Relaxed structures from a DFT study of a regular Si-O bond near the interface of amorphous HfO2 on amorphous SiO2

They can include metastable forms and reference structures, such as a clean host or a free molecule. Learned potentials proposed many of the starting structures, and made any amorphous part.

A reaction's end (H2Hf40O150Si35), relaxed in r2SCAN:
227
Lattice="11 0 0 0 11 0 0 0 24.3671" pbc="T T T"
O 7.035 3.706 0.074
Si 7.988 2.386 0.187
Hf 8.044 7.365 0.159
Hf 3.325 10.775 0.216
O 1.213 3.276 0.563
O 0.817 8.745 0.588
O 7.014 1.272 0.922
Hf 4.338 7.612 0.899
O 9.304 2.812 1.08
Hf 10.601 4.619 1.154
O 6.252 8.021 1.226
O 1.652 0.281 1.267
O 9.042 8.727 1.405
Hf 10.826 10.425 1.398
O 8.723 5.841 1.498
Hf 7.261 10.096 1.478
O 3.994 0.907 1.863
O 3.456 9.295 1.868
O 9.002 0.157 1.979
Hf 2.24 2.115 2.065
O 0.659 5.875 2.281
O 4.161 3.391 2.517
O 3.449 6.718 2.47
Hf 5.655 1.968 2.694
O 0.157 1.388 2.897
O 5.838 10.806 2.927
O 7.376 3.026 2.974
O 0.2 9.148 3.011
Hf 9.236 1.891 3.107
O 9.82 4.129 3.23
Hf 7.907 4.981 3.219
Hf 1.629 7.642 3.209
O 7.539 9.14 3.3
O 1.51 3.462 3.405
Hf 9.335 8.287 3.411
Hf 3.73 10.468 3.494
O 5.984 5.512 3.634
Hf 4.014 5.1 3.671
O 2.546 1.018 3.913
Hf 0.392 4.993 4.332
O 8.354 6.672 4.34
O 8.175 0.6 4.362
O 10.923 7.108 4.402
O 2.753 8.77 4.455
O 5.356 1.703 4.626
O 2.197 5.988 4.584
Hf 6.676 10.101 4.848
Hf 1.124 1.977 4.992
O 10.004 2.322 5.165
O 4.686 10.184 5.215
O 3.883 3.891 5.313
O 9.276 9.099 5.311
O 7.652 4.427 5.446
O 6.152 8.173 5.444
O 4.483 6.293 5.572
O 0.291 0.159 5.675
Hf 6.548 6.223 5.711
O 1.28 3.88 5.819
O 10.186 5.301 6.031
Hf 9.207 0.336 6.072
Hf 4.124 8.373 6.122
Hf 9.835 7.305 6.217
Hf 4.456 2.21 6.337
O 2.431 1.645 6.608
Hf 9.095 3.614 6.575
Hf 2.761 5.16 6.582
O 7.303 10.646 6.696
O 8.385 1.829 7.15
O 8.058 6.804 7.065
O 0.471 8.038 7.126
Hf 0.836 10.079 7.224
O 2.785 9.72 7.334
O 3.159 7.027 7.447
O 4.892 0.565 7.525
O 5.928 2.892 7.584
O 9.81 10.31 7.759
O 3.432 3.691 7.93
O 5.089 8.747 7.882
O 0.007 3.048 7.998
O 1.263 5.508 8.023
O 5.845 5.772 8.051
Hf 6.775 0.978 8.221
Hf 1.833 2.247 8.496
O 8.802 4.246 8.483
O 0.899 0.461 8.68
Hf 1.677 7.413 8.793
Hf 7.8 6.039 8.95
Hf 4.03 10.342 8.935
Hf 5.122 4.01 9.228
Hf 10.831 4.632 9.225
O 9.801 6.501 9.243
Hf 4.908 7.371 9.323
O 3.336 1.276 9.492
O 8.44 1.119 9.643
O 0.431 8.942 9.585
O 6.1 10.445 9.577
O 3.192 8.491 9.656
Hf 10.101 10.801 9.727
O 6.94 7.602 9.801
O 3.805 5.786 9.909
O 5.974 2.204 10.04
O 6.877 4.632 10.186
O 1.398 3.543 10.263
O 1.08 6.271 10.492
Hf 7.984 2.913 10.567
O 9.067 9.274 10.659
O 9.845 3.714 10.889
Hf 10.414 7.673 10.89
O 4.001 3.64 10.999
Hf 7.056 9.356 10.984
O 10.854 0.927 11.113
O 5.128 8.326 11.285
O 3.902 10.583 11.254
Hf 4.204 1.667 11.378
Hf 2.605 5.069 11.438
Hf 0.282 2.632 11.884
O 8.97 6.634 11.886
Si 4.184 9.302 12.197
O 7.312 10.893 12.156
O 2.382 1.892 12.326
O 7.856 2.433 12.431
O 0.36 7.89 12.573
O 5.425 1.579 12.908
Si 6.989 1.195 13.046
O 1.048 4.362 12.966
O 3.499 5.913 12.989
O 7.273 8.213 12.981
O 2.925 8.696 13.008
Si 8.396 7.044 13.316
H 9.653 10.268 13.319
O 5.212 9.738 13.41
H 10.11 10.768 13.625
Si 1.865 1.442 13.829
O 0.335 1.923 13.768
O 1.992 10.87 14.001
O 7.704 5.849 14.15
Si 0.068 7.614 14.126
Si 6.171 8.673 14.148
O 9.665 4.178 14.254
O 9.46 7.766 14.31
Si 0.263 4.581 14.419
Si 4.33 6.044 14.362
O 5.371 7.309 14.411
Si 2.311 9.357 14.371
O 7.428 0.924 14.579
O 5.074 4.614 14.593
O 0.464 6.158 14.664
O 2.808 2.189 14.885
O 0.969 8.672 14.937
Si 8.413 4.764 15.134
O 7.049 9.388 15.305
O 3.401 9.304 15.563
O 7.233 3.808 15.74
O 3.474 6.295 15.736
O 0.715 3.892 15.809
Si 7.654 10.862 15.753
Si 5.614 3.916 15.959
O 4.954 2.463 16.274
O 9.197 10.918 16.274
Si 3.402 2.016 16.376
O 9.137 5.461 16.399
O 3.097 0.526 16.892
O 0.302 1.451 16.852
Si 3.356 9.954 17.041
O 6.813 0.294 17.056
Si 0.899 2.963 17.113
O 5.083 4.838 17.206
Si 4.212 6.22 17.187
O 2.502 2.936 17.367
O 5.328 7.369 17.429
Si 10.007 0.674 17.466
O 4.757 9.846 17.758
Si 8.945 5.737 17.971
O 2.349 9.102 17.973
O 9.148 1.827 18.25
O 7.636 6.586 18.206
Si 6.163 10.395 18.208
O 3.104 6.508 18.336
O 0.164 3.492 18.465
O 10.215 6.561 18.515
Si 6.448 7.546 18.585
O 7.019 9.064 18.558
O 10.389 10.599 18.621
O 8.716 4.36 18.773
Si 2.6 7.899 19.042
Si 9.694 3.124 19.069
O 5.972 0.295 19.514
O 1.225 7.608 19.773
Si 10.681 7.237 19.898
O 5.902 7.13 20.057
Si 9.893 10.213 20.12
O 3.65 8.399 20.186
O 9.872 8.603 20.239
O 8.416 10.78 20.435
Si 7.02 0.537 20.699
O 9.685 2.89 20.685
O 7.213 2.124 20.809
O 10.481 6.172 21.11
Si 4.724 7.572 21.08
O 10.898 10.897 21.196
Si 8.369 2.88 21.641
O 3.936 6.297 21.691
O 7.823 4.351 22.014
O 6.339 10.994 22.049
O 5.413 8.513 22.231
Si 0.423 0.344 22.649
O 0.988 1.882 22.598
O 1.027 7.518 22.644
O 5.206 4.243 22.655
Si 10.661 6.585 22.67
O 2.595 4.127 22.767
Si 3.878 5.159 22.862
O 8.551 2.066 23.049
Si 6.144 9.736 23.01
O 1.728 10.296 22.964
Si 6.69 4.649 23.148
O 9.418 7.455 23.152
Si 1.977 2.815 23.504
O 6.768 6.181 23.568
Si 1.592 8.693 23.564
O 10.772 5.335 23.704
O 3.193 8.628 23.844
O 7.514 9.344 23.783
O 10.447 0.048 23.873
O 3.112 1.808 24.083
O 3.928 5.934 24.272
O 5.278 10.26 24.297

A reaction's end (H2Hf40O150Si35), relaxed in r2SCAN:
227
Lattice="11 0 0 0 11 0 0 0 24.3671" pbc="T T T"
O 7.034 3.694 0.089
Si 7.992 2.374 0.187
Hf 8.04 7.349 0.168
Hf 3.325 10.767 0.201
O 1.226 3.271 0.558
O 0.824 8.74 0.593
O 7.02 1.253 0.913
Hf 4.34 7.609 0.891
O 9.31 2.793 1.08
Hf 10.599 4.604 1.137
O 6.253 8.008 1.24
O 1.66 0.275 1.258
O 9.043 8.705 1.411
Hf 10.833 10.422 1.41
O 8.729 5.814 1.481
Hf 7.262 10.079 1.484
O 3.996 0.893 1.852
O 3.446 9.28 1.857
O 9.002 0.138 1.988
Hf 2.246 2.106 2.06
O 0.662 5.854 2.268
O 4.156 3.372 2.509
O 3.45 6.706 2.461
Hf 5.654 1.95 2.689
O 0.155 1.355 2.891
O 5.833 10.789 2.923
O 7.377 3.002 2.967
O 0.201 9.135 3.012
Hf 9.236 1.871 3.109
O 9.82 4.11 3.22
Hf 7.908 4.959 3.202
Hf 1.624 7.623 3.192
O 7.541 9.131 3.306
O 1.507 3.438 3.402
Hf 9.334 8.275 3.412
Hf 3.723 10.451 3.48
O 5.982 5.486 3.617
Hf 4.009 5.087 3.66
O 2.546 1.002 3.907
Hf 0.394 4.968 4.321
O 8.349 6.652 4.316
O 8.17 0.583 4.368
O 10.918 7.083 4.385
O 2.746 8.753 4.44
O 5.358 1.682 4.621
O 2.193 5.97 4.577
Hf 6.663 10.089 4.845
Hf 1.123 1.949 4.992
O 10.005 2.299 5.157
O 4.671 10.17 5.208
O 3.887 3.87 5.306
O 9.282 9.077 5.314
O 7.648 4.403 5.423
O 6.139 8.152 5.419
O 4.471 6.277 5.54
O 0.285 0.138 5.69
Hf 6.54 6.199 5.684
O 1.286 3.856 5.813
O 10.187 5.271 6.013
Hf 9.202 0.307 6.076
Hf 4.115 8.353 6.092
Hf 9.843 7.276 6.203
Hf 4.455 2.185 6.332
O 2.427 1.62 6.608
Hf 9.086 3.591 6.556
Hf 2.767 5.126 6.575
O 7.293 10.623 6.692
O 8.058 6.773 7.025
O 0.486 8.002 7.097
O 8.392 1.802 7.159
Hf 0.811 10.051 7.245
O 2.755 9.669 7.353
O 4.878 0.545 7.525
O 3.225 6.978 7.476
O 5.932 2.86 7.572
O 5.075 8.758 7.832
O 9.787 10.271 7.769
O 3.435 3.661 7.926
O 0.011 3.042 7.987
O 1.269 5.497 8.024
O 5.842 5.725 7.997
Hf 6.766 0.95 8.214
O 8.805 4.235 8.449
Hf 1.827 2.227 8.494
O 0.861 0.459 8.684
Hf 1.704 7.405 8.76
Hf 7.801 6.021 8.904
Hf 4.021 10.312 8.938
Hf 5.13 3.983 9.226
Hf 10.818 4.607 9.22
O 9.787 6.483 9.233
Hf 4.899 7.34 9.234
O 3.313 1.23 9.496
O 0.464 8.93 9.536
O 6.894 7.638 9.614
O 6.082 10.413 9.568
O 8.425 1.059 9.656
O 3.228 8.458 9.663
Hf 10.091 10.759 9.744
O 3.864 5.742 9.914
O 5.971 2.173 10.03
O 6.895 4.612 10.172
O 1.397 3.532 10.258
O 1.15 6.302 10.492
Hf 7.97 2.855 10.581
O 9.079 9.181 10.662
O 9.842 3.613 10.845
Hf 10.5 7.649 10.888
Hf 7.053 9.293 10.933
O 3.999 3.6 10.995
O 10.841 0.867 11.144
O 3.893 10.547 11.294
Hf 4.182 1.624 11.379
Hf 2.638 5.05 11.437
O 5.162 8.336 11.382
Hf 0.288 2.589 11.883
O 9.549 6.215 11.99
O 7.348 7.285 12.129
O 7.263 10.8 12.169
O 2.371 1.849 12.329
Si 4.195 9.307 12.294
O 7.861 2.337 12.435
H 6.439 7.123 12.422
O 0.356 8.163 12.549
O 5.415 1.559 12.893
O 1.081 4.334 12.956
O 3.581 5.901 12.966
Si 6.96 1.119 13.053
Si 8.535 6.692 13.125
O 2.925 8.654 13.072
H 7.34 8.823 13.565
O 5.106 9.81 13.571
Si 1.854 1.417 13.842
O 0.328 1.898 13.768
Si 10.969 7.696 14.039
O 1.995 10.851 14.038
O 7.768 5.651 14.079
O 9.325 7.762 14.094
O 9.712 4.057 14.324
Si 4.407 6.079 14.339
O 5.49 7.333 14.319
Si 0.277 4.602 14.389
Si 6.147 8.84 14.361
Si 2.256 9.325 14.41
O 0.357 6.207 14.507
O 7.344 0.874 14.608
O 5.141 4.649 14.609
O 2.787 2.209 14.879
O 0.872 8.678 14.956
Si 8.449 4.66 15.169
O 3.313 9.262 15.636
O 3.542 6.362 15.696
O 6.786 9.52 15.694
O 7.245 3.758 15.811
O 0.791 4.019 15.809
Si 7.546 10.972 15.914
Si 5.623 3.931 15.988
O 9.122 0.01 16.329
O 4.918 2.498 16.286
Si 3.366 2.046 16.376
O 9.142 5.455 16.394
O 0.249 1.563 16.832
O 3.03 0.556 16.874
Si 0.888 3.057 17.105
Si 3.307 9.993 17.074
O 6.798 0.504 17.245
O 5.096 4.888 17.212
Si 4.232 6.276 17.171
O 2.486 2.971 17.378
O 5.332 7.436 17.424
Si 9.976 0.775 17.485
O 4.723 9.944 17.767
Si 8.954 5.807 17.955
O 2.32 9.166 18.049
O 7.678 6.719 18.135
O 9.134 1.93 18.275
O 3.099 6.559 18.294
Si 6.106 10.491 18.289
O 0.145 3.6 18.451
O 10.242 6.612 18.485
Si 6.459 7.621 18.574
O 6.972 9.155 18.607
O 10.388 10.699 18.629
O 8.699 4.463 18.81
Si 9.687 3.226 19.083
Si 2.603 7.923 19.058
O 5.878 0.301 19.649
O 1.246 7.598 19.808
Si 10.688 7.27 19.886
O 5.932 7.134 20.035
Si 9.882 10.261 20.11
O 3.678 8.398 20.188
O 9.887 8.648 20.198
O 8.395 10.809 20.422
Si 7.011 0.569 20.749
O 9.694 2.968 20.696
O 7.226 2.155 20.817
O 10.453 6.201 21.089
Si 4.76 7.572 21.07
O 10.873 10.922 21.208
Si 8.378 2.917 21.649
O 3.978 6.295 21.687
O 7.819 4.378 22.04
O 6.395 0.043 22.137
O 5.448 8.536 22.204
O 0.984 1.882 22.602
O 1.013 7.511 22.647
Si 0.413 0.347 22.66
O 5.201 4.226 22.675
Si 10.646 6.579 22.658
O 2.595 4.126 22.753
Si 3.88 5.157 22.857
O 8.567 2.085 23.046
Si 6.162 9.74 23.026
O 1.715 10.29 22.96
Si 6.679 4.646 23.173
O 9.401 7.441 23.15
Si 1.985 2.812 23.496
O 6.734 6.176 23.599
Si 1.588 8.685 23.561
O 10.763 5.319 23.681
O 3.193 8.623 23.825
O 7.523 9.329 23.801
O 10.443 0.05 23.887
O 3.121 1.799 24.064
O 3.907 5.934 24.265
O 5.277 10.226 24.314

A reaction's end (H2Hf40O150Si35), relaxed in r2SCAN:
227
Lattice="11 0 0 0 11 0 0 0 24.3671" pbc="T T T"
O 7.04 3.708 0.074
Si 7.992 2.386 0.188
Hf 8.051 7.365 0.158
Hf 3.333 10.775 0.214
O 1.223 3.278 0.56
O 0.827 8.748 0.589
O 7.017 1.273 0.922
Hf 4.346 7.612 0.897
O 9.309 2.811 1.079
Hf 10.607 4.615 1.152
O 6.259 8.019 1.224
O 1.661 0.283 1.263
O 9.049 8.729 1.401
Hf 10.833 10.429 1.397
O 8.729 5.842 1.496
Hf 7.265 10.095 1.475
O 4.001 0.906 1.861
O 3.459 9.293 1.868
O 9.006 0.157 1.976
Hf 2.248 2.116 2.062
O 0.664 5.874 2.277
O 4.165 3.389 2.515
O 3.455 6.717 2.466
Hf 5.66 1.966 2.692
O 0.16 1.384 2.89
O 5.842 10.803 2.925
O 7.38 3.025 2.973
O 0.205 9.15 3.007
Hf 9.239 1.888 3.104
O 9.823 4.128 3.228
Hf 7.911 4.981 3.215
Hf 1.635 7.644 3.202
O 7.543 9.136 3.295
O 1.513 3.461 3.4
Hf 9.34 8.287 3.404
Hf 3.734 10.466 3.492
O 5.987 5.512 3.632
Hf 4.017 5.099 3.671
O 2.55 1.018 3.91
Hf 0.397 4.994 4.325
O 8.359 6.672 4.335
O 8.176 0.596 4.359
O 10.929 7.109 4.394
O 2.754 8.769 4.454
O 5.358 1.699 4.624
O 2.202 5.987 4.58
Hf 6.679 10.096 4.843
Hf 1.126 1.975 4.986
O 10.007 2.314 5.157
O 4.69 10.18 5.212
O 3.885 3.888 5.313
O 9.279 9.099 5.303
O 7.654 4.427 5.44
O 6.153 8.169 5.439
O 4.484 6.29 5.571
O 0.294 0.156 5.67
Hf 6.548 6.221 5.705
O 1.28 3.877 5.815
O 10.188 5.301 6.019
Hf 9.209 0.333 6.068
Hf 4.124 8.369 6.121
Hf 9.837 7.305 6.206
Hf 4.455 2.202 6.332
O 2.43 1.638 6.603
Hf 9.1 3.61 6.56
Hf 2.76 5.156 6.581
O 7.307 10.636 6.692
O 8.381 1.827 7.142
O 8.061 6.806 7.059
O 0.467 8.035 7.129
Hf 0.839 10.076 7.216
O 2.788 9.715 7.33
O 3.15 7.024 7.443
O 4.891 0.555 7.521
O 5.924 2.88 7.58
O 9.815 10.303 7.752
O 3.428 3.685 7.926
O 5.089 8.736 7.882
O 0.011 3.035 7.991
O 1.258 5.503 8.027
O 5.836 5.769 8.046
Hf 6.773 0.964 8.213
Hf 1.833 2.239 8.491
O 8.822 4.252 8.455
O 0.903 0.448 8.684
Hf 1.672 7.407 8.798
Hf 7.798 6.029 8.934
Hf 4.029 10.335 8.935
Hf 5.119 3.994 9.222
Hf 10.827 4.62 9.223
O 9.788 6.483 9.276
Hf 4.905 7.361 9.323
O 3.337 1.273 9.488
O 8.437 1.091 9.63
O 0.423 8.929 9.594
O 6.099 10.431 9.578
O 3.189 8.485 9.653
Hf 10.104 10.773 9.725
O 6.936 7.575 9.82
O 3.8 5.781 9.915
O 5.965 2.183 10.038
O 6.899 4.586 10.134
O 1.395 3.528 10.261
O 1.077 6.267 10.504
Hf 7.987 2.877 10.557
O 9.058 9.252 10.653
O 9.841 3.688 10.876
Hf 10.41 7.661 10.912
O 4.004 3.639 11.005
Hf 7.053 9.348 10.992
O 10.826 0.896 11.13
O 3.888 10.58 11.248
O 5.122 8.329 11.287
Hf 4.198 1.663 11.376
Hf 2.591 5.059 11.443
Hf 0.277 2.609 11.879
O 8.993 6.64 11.958
H 5.876 6.151 12.109
H 6.117 5.462 12.232
Si 4.18 9.307 12.197
O 7.335 10.892 12.153
O 2.371 1.885 12.326
O 7.839 2.438 12.428
O 0.363 7.947 12.583
O 5.421 1.563 12.903
Si 6.987 1.188 13.042
O 1.016 4.354 12.951
O 3.43 5.91 13.02
O 7.263 8.225 13.004
O 2.934 8.694 13.02
Si 8.408 7.088 13.372
O 5.213 9.755 13.401
Si 1.85 1.435 13.832
O 0.322 1.914 13.764
O 1.983 10.864 14.003
Si 0.068 7.646 14.132
O 7.729 5.917 14.249
Si 6.149 8.683 14.159
O 9.635 4.171 14.255
O 9.469 7.861 14.333
Si 0.233 4.583 14.401
Si 4.295 6.055 14.372
O 5.328 7.329 14.411
Si 2.325 9.359 14.383
O 7.429 0.919 14.574
O 5.055 4.632 14.603
O 0.413 6.165 14.63
O 2.796 2.184 14.885
O 1 8.658 14.966
Si 8.415 4.767 15.168
O 7.02 9.394 15.324
O 3.422 9.328 15.571
O 7.216 3.822 15.751
O 0.707 3.903 15.789
O 3.45 6.304 15.752
Si 7.642 10.866 15.759
Si 5.598 3.931 15.968
O 4.937 2.478 16.277
O 9.188 10.92 16.273
Si 3.385 2.027 16.379
O 9.176 5.405 16.441
O 0.285 1.467 16.845
O 3.085 0.54 16.908
O 6.805 0.312 17.061
Si 0.879 2.981 17.099
Si 3.357 9.969 17.052
O 5.071 4.851 17.217
Si 4.197 6.231 17.198
O 2.482 2.953 17.36
O 5.31 7.386 17.43
Si 9.994 0.687 17.463
O 4.751 9.865 17.781
Si 8.942 5.736 17.995
O 2.349 9.107 17.975
O 9.134 1.843 18.244
O 7.625 6.592 18.163
Si 6.163 10.408 18.215
O 0.141 3.514 18.449
O 3.096 6.513 18.353
O 10.202 6.577 18.531
Si 6.446 7.556 18.571
O 7.021 9.073 18.55
O 10.379 10.616 18.622
O 8.7 4.377 18.827
Si 9.683 3.133 19.073
Si 2.598 7.91 19.05
O 5.978 0.304 19.524
O 1.221 7.629 19.782
Si 10.679 7.252 19.909
O 5.911 7.138 20.047
Si 9.895 10.226 20.123
O 3.654 8.406 20.191
O 9.869 8.618 20.247
O 8.42 10.793 20.447
Si 7.023 0.548 20.709
O 9.695 2.877 20.688
O 7.214 2.135 20.818
O 10.484 6.18 21.115
Si 4.734 7.576 21.075
O 10.908 10.906 21.193
Si 8.38 2.881 21.645
O 3.95 6.298 21.686
O 7.842 4.355 22.02
O 6.34 0.003 22.058
O 5.424 8.516 22.226
Si 0.433 0.347 22.648
O 0.999 1.884 22.597
O 5.218 4.244 22.65
O 1.039 7.515 22.648
Si 10.671 6.586 22.675
O 2.607 4.129 22.764
Si 3.89 5.16 22.857
Si 6.151 9.738 23.01
O 1.736 10.297 22.961
O 8.556 2.064 23.052
Si 6.701 4.651 23.147
O 9.431 7.46 23.159
Si 1.989 2.817 23.501
O 6.776 6.183 23.564
Si 1.601 8.694 23.564
O 10.779 5.332 23.703
O 3.203 8.63 23.842
O 7.522 9.345 23.781
O 10.456 0.051 23.871
O 3.123 1.809 24.081
O 3.94 5.935 24.267
O 5.286 10.255 24.302

A reaction's end (H2Hf40O150Si35), relaxed in r2SCAN:
227
Lattice="11 0 0 0 11 0 0 0 24.3671" pbc="T T T"
O 7.022 3.689 0.066
Hf 8.024 7.367 0.149
Si 7.989 2.38 0.182
Hf 3.31 10.768 0.218
O 1.179 3.272 0.559
O 0.797 8.721 0.574
O 7.02 1.266 0.921
Hf 4.322 7.6 0.89
O 9.3 2.812 1.075
Hf 10.586 4.63 1.155
O 6.233 8.041 1.202
O 1.623 0.27 1.271
O 9.034 8.72 1.402
Hf 10.81 10.39 1.372
O 8.705 5.842 1.487
Hf 7.263 10.105 1.476
O 3.976 0.908 1.861
O 3.465 9.301 1.855
O 9.012 0.156 1.978
Hf 2.216 2.111 2.063
O 0.644 5.886 2.286
O 4.16 3.395 2.505
O 3.434 6.724 2.47
Hf 5.646 1.972 2.683
O 0.164 1.428 2.917
O 5.834 10.812 2.918
O 7.372 3.024 2.968
O 0.192 9.142 3.006
Hf 9.239 1.897 3.105
O 9.813 4.137 3.226
Hf 7.893 4.982 3.209
Hf 1.622 7.641 3.225
O 7.535 9.147 3.298
O 1.525 3.485 3.401
Hf 9.327 8.287 3.422
Hf 3.725 10.472 3.493
O 5.973 5.516 3.614
Hf 4.004 5.098 3.659
O 2.543 1.023 3.916
Hf 0.384 4.998 4.335
O 8.338 6.672 4.329
O 8.182 0.603 4.36
O 10.913 7.111 4.417
O 2.756 8.779 4.454
O 5.357 1.71 4.617
O 2.191 5.997 4.588
Hf 6.674 10.117 4.844
Hf 1.118 1.99 4.988
O 9.995 2.341 5.17
O 4.685 10.201 5.215
O 3.882 3.9 5.305
O 9.269 9.095 5.319
O 7.638 4.433 5.437
O 6.153 8.191 5.444
O 4.487 6.304 5.564
O 0.285 0.173 5.673
Hf 6.548 6.238 5.7
O 1.28 3.889 5.816
O 10.178 5.307 6.04
Hf 9.203 0.348 6.079
Hf 4.136 8.389 6.131
Hf 9.842 7.314 6.245
Hf 4.453 2.219 6.326
O 2.429 1.653 6.606
Hf 9.077 3.629 6.569
Hf 2.769 5.173 6.572
O 7.294 10.665 6.694
O 8.045 6.814 7.06
O 0.496 8.058 7.107
O 8.384 1.842 7.156
Hf 0.841 10.097 7.224
O 2.789 9.726 7.349
O 3.174 7.038 7.439
O 4.872 0.587 7.529
O 5.927 2.911 7.568
O 9.817 10.317 7.756
O 3.437 3.698 7.927
O 5.094 8.757 7.898
O 0.016 3.062 7.998
O 1.279 5.522 8.004
O 5.851 5.796 8.069
Hf 6.756 1.006 8.215
Hf 1.844 2.265 8.493
O 8.799 4.261 8.488
O 0.899 0.485 8.681
Hf 1.699 7.432 8.771
Hf 7.81 6.066 8.955
Hf 4.02 10.36 8.957
O 9.833 6.549 9.148
Hf 5.125 4.031 9.228
Hf 10.84 4.657 9.201
Hf 4.919 7.399 9.357
O 3.323 1.277 9.53
O 8.442 1.123 9.638
O 0.464 8.961 9.564
O 6.067 10.496 9.572
O 3.205 8.505 9.673
Hf 10.111 10.835 9.723
O 6.95 7.631 9.812
O 3.813 5.804 9.909
O 5.984 2.232 10.027
O 6.878 4.66 10.188
O 1.407 3.556 10.254
Hf 7.992 2.942 10.532
O 1.081 6.28 10.46
O 9.092 9.285 10.607
Hf 10.436 7.687 10.844
O 9.862 3.724 10.858
Hf 7.073 9.406 10.944
O 3.998 3.654 11
O 10.864 0.921 11.15
O 5.159 8.391 11.333
O 3.905 10.604 11.344
Hf 4.193 1.682 11.416
Hf 2.602 5.085 11.427
O 9.038 6.485 11.752
Hf 0.282 2.659 11.861
O 7.349 10.905 12.17
Si 4.233 9.338 12.304
O 2.392 1.93 12.399
O 7.899 2.459 12.395
O 0.375 7.859 12.549
O 7.565 8.281 12.768
O 5.471 1.621 12.901
O 1.03 4.385 12.94
Si 7.034 1.231 13.03
O 3.483 5.943 12.97
Si 8.44 6.922 13.168
O 2.984 8.724 13.155
H 7.769 8.96 13.464
O 5.234 9.802 13.519
Si 1.772 1.395 13.838
O 0.302 2.042 13.787
O 1.646 10.81 13.78
O 7.651 5.774 13.975
Si 0.09 7.528 14.097
O 5.512 7.291 14.155
O 9.477 7.571 14.239
O 9.655 4.241 14.33
Si 4.393 6.102 14.29
Si 0.272 4.552 14.42
Si 2.163 9.431 14.386
O 7.516 1 14.56
O 5.031 4.626 14.557
O 0.56 6.117 14.683
Si 5.797 8.812 14.683
O 2.755 1.839 15.017
O 0.895 8.624 14.951
O 7.354 9.386 14.979
Si 8.348 4.832 15.108
O 7.201 3.836 15.706
O 3.649 6.497 15.704
O 3.097 9.692 15.673
Si 7.726 10.853 15.656
O 0.706 3.869 15.818
Si 5.582 3.913 15.91
H 5.187 8.954 15.953
O 4.958 2.447 16.2
O 9.221 10.933 16.274
O 8.888 5.686 16.378
Si 3.433 1.992 16.472
O 6.672 0.077 16.853
O 0.37 1.421 16.866
Si 0.93 2.954 17.119
O 5.005 4.784 17.17
Si 4.346 6.272 17.161
Si 3.265 10.054 17.231
O 3.277 0.649 17.341
O 2.534 3.025 17.335
O 5.659 7.189 17.402
Si 10.064 0.645 17.465
O 4.681 9.644 17.868
Si 8.977 5.741 17.985
O 2.238 9.197 18.134
Si 6.117 10.298 18.138
O 9.186 1.763 18.262
O 3.281 6.688 18.3
O 0.203 3.437 18.49
O 10.358 6.427 18.458
O 8.743 4.277 18.608
O 7.054 9.049 18.558
O 10.449 10.55 18.59
O 7.855 6.62 18.675
Si 6.56 7.513 18.701
Si 9.713 3.086 19.049
Si 2.624 7.946 19.109
O 6.043 0.319 19.364
O 1.299 7.43 19.799
Si 10.735 7.142 19.86
O 5.831 7.177 20.099
Si 9.936 10.151 20.079
O 9.956 8.539 20.155
O 3.599 8.458 20.313
O 8.451 10.71 20.382
Si 7.05 0.474 20.604
O 9.664 2.913 20.669
O 7.232 2.056 20.786
O 10.455 6.127 21.1
Si 4.675 7.58 21.151
O 10.91 10.852 21.174
Si 8.348 2.855 21.625
O 3.893 6.279 21.707
O 6.319 10.882 21.908
O 7.768 4.316 21.985
O 5.394 8.449 22.332
Si 0.411 0.319 22.632
O 0.961 1.863 22.59
O 0.99 7.524 22.619
O 5.174 4.226 22.666
Si 10.627 6.582 22.651
O 2.56 4.112 22.767
Si 3.844 5.138 22.873
O 8.546 2.058 23.041
Si 6.135 9.733 22.997
O 1.721 10.285 22.962
Si 6.664 4.629 23.143
O 9.377 7.454 23.117
Si 1.94 2.802 23.504
O 6.759 6.156 23.574
Si 1.575 8.679 23.551
O 10.747 5.35 23.706
O 10.426 0.016 23.847
O 3.172 8.61 23.845
O 7.506 9.371 23.785
O 3.075 1.804 24.095
O 5.261 10.329 24.241
O 3.902 5.911 24.284
